Relaxed structures: I4/mmm In(101) on P6/mmm NbB2(10-11)

7 cells of In(101) on 5 of NbB2(10-11), with [1-5-1] along [10-1-2]; the film is strained by +1.7% and −2.5% in the plane and +1.0% along its normal. The learned potential PET-MAD placed the film on the substrate, for up to three pairs of terminations. DFT then relaxed up to 6 Å on each side of the interface, with the rest of the substrate held and the rest of the film rigid, and the same atoms of each slab alone.

The interface (B60In35Nb30), relaxed in r2SCAN+rVV10:
125
Lattice="0 8.5368 0 -7.7456 -4.2684 0 0 0 38.4" pbc="T T F"
B -7.744 -2.355 7.16
B -4.646 -2.355 7.16
B -6.195 1.913 7.16
B -3.097 1.913 7.16
B -1.547 6.182 7.16
Nb -7.744 0.122 7.55
Nb -4.645 0.122 7.55
Nb -1.547 0.122 7.55
Nb -6.194 4.39 7.55
Nb -3.096 4.39 7.55
B -6.196 -1.725 7.567
B -7.745 2.544 7.567
B -4.646 2.544 7.567
B -1.548 2.544 7.567
B -3.097 6.812 7.567
B -6.196 -0.627 9.189
B -3.097 -0.627 9.189
B -7.745 3.641 9.189
B -4.646 3.641 9.189
B -1.548 3.641 9.189
Nb -7.744 -2.463 9.553
Nb -4.646 -2.463 9.553
Nb -6.195 1.806 9.553
Nb -3.097 1.806 9.553
Nb -1.548 6.074 9.553
B -4.647 -0.053 9.881
B -1.549 -0.053 9.881
B -6.196 4.215 9.881
B -3.098 4.215 9.881
B 0 4.215 9.881
B -6.196 -3.19 11.279
B -4.647 1.079 11.279
B -1.549 1.079 11.279
B -3.098 5.347 11.279
B 0 5.347 11.279
Nb -6.196 -0.776 11.627
Nb -3.097 -0.776 11.627
Nb -4.647 3.492 11.627
Nb -1.548 3.492 11.627
Nb 0.001 7.761 11.627
B -6.196 1.624 11.977
B -3.098 1.624 11.977
B 0 1.624 11.977
B -4.647 5.892 11.977
B -1.549 5.892 11.977
B -4.647 -1.52 13.368
B -6.196 2.748 13.368
B -3.098 2.748 13.368
B 0 2.748 13.368
B -1.549 7.016 13.368
Nb -6.197 -3.361 13.71
Nb -4.646 0.903 13.711
Nb -1.551 0.906 13.709
Nb -3.1 5.171 13.709
Nb -0.003 5.172 13.71
B -6.199 -0.954 14.07
B -3.101 -0.954 14.071
B -4.652 3.316 14.07
B -1.553 3.318 14.069
B -0.002 7.584 14.071
B -6.199 0.202 15.463
B -3.101 0.2 15.469
B -0.004 0.201 15.464
B -4.652 4.471 15.47
B -1.553 4.472 15.468
Nb -4.65 -1.652 15.791
Nb -6.199 2.618 15.787
Nb -3.103 2.621 15.78
Nb 0 2.618 15.785
Nb -1.553 6.884 15.793
B -4.646 0.774 16.16
B -1.554 0.775 16.159
B -6.201 5.044 16.163
B -3.103 5.042 16.165
B -0.002 5.044 16.159
B -1.551 1.904 17.648
B -6.2 -2.367 17.673
B -4.651 1.899 17.66
B -3.105 6.175 17.665
B -0.002 6.165 17.665
Nb -6.199 0.067 17.804
Nb -3.103 0.075 17.823
Nb -0.009 0.068 17.81
Nb -4.656 4.336 17.82
Nb -1.55 4.339 17.818
B -4.651 -1.797 18.211
B -6.204 2.463 18.188
B -3.104 2.473 18.167
B -0.003 2.466 18.181
B -1.556 6.738 18.203
In -7.614 -0.74 20.409
In -4.705 0.51 20.443
In -1.402 0.692 20.434
In -6.375 3.341 20.455
In -3.095 3.372 20.454
In -4.806 -2.572 20.618
In -1.566 6.112 20.584
In -7.217 1.642 23.059
In -4.957 -0.778 23.237
In -3.908 2.287 23.212
In -0.527 2.847 23.244
In -6.165 4.711 23.234
In -1.703 -0.2 23.283
In -2.798 5.276 23.299
In -6.509 -1.475 25.968
In -3.19 -0.865 25.968
In -5.403 1.574 25.968
In -2.083 2.184 25.968
In -7.616 4.013 25.968
In -4.296 4.623 25.968
In -0.977 5.232 25.968
In -4.692 -2.07 28.628
In -6.905 0.369 28.628
In -3.586 0.979 28.628
In -0.266 1.588 28.628
In -5.799 3.418 28.628
In -2.479 4.027 28.628
In -1.373 7.076 28.628
In -6.197 -3.278 31.349
In -5.091 -0.229 31.349
In -1.771 0.38 31.349
In -7.304 2.21 31.349
In -3.984 2.82 31.349
In -0.665 3.429 31.349
In -2.878 5.868 31.349

The strained slab of I4/mmm In(101) alone (In35), relaxed in r2SCAN+rVV10:
35
Lattice="0 8.5368 0 -7.7456 -4.2684 0 0 0 24" pbc="T T F"
In -6.982 -0.303 6.654
In -3.661 0.307 6.658
In -0.345 0.915 6.652
In -5.875 2.746 6.653
In -2.558 3.355 6.656
In -4.77 5.797 6.655
In -1.451 6.402 6.655
In -5.064 -0.753 9.31
In -1.742 -0.143 9.309
In -7.276 1.686 9.308
In -3.958 2.296 9.31
In -0.638 2.906 9.308
In -6.171 4.735 9.307
In -2.851 5.345 9.31
In -6.527 -1.929 11.989
In -3.207 -1.319 11.989
In -5.42 1.12 11.989
In -2.101 1.73 11.989
In -7.633 3.559 11.989
In -4.314 4.169 11.989
In -0.994 4.778 11.989
In -4.71 -2.524 14.649
In -6.923 -0.085 14.649
In -3.604 0.525 14.649
In -0.284 1.134 14.649
In -5.817 2.964 14.649
In -2.497 3.574 14.649
In -1.391 6.622 14.649
In -5.108 -0.683 17.37
In -1.789 -0.074 17.37
In -7.321 1.756 17.37
In -4.002 2.366 17.37
In -0.682 2.975 17.37
In -6.215 4.805 17.37
In -2.895 5.414 17.37
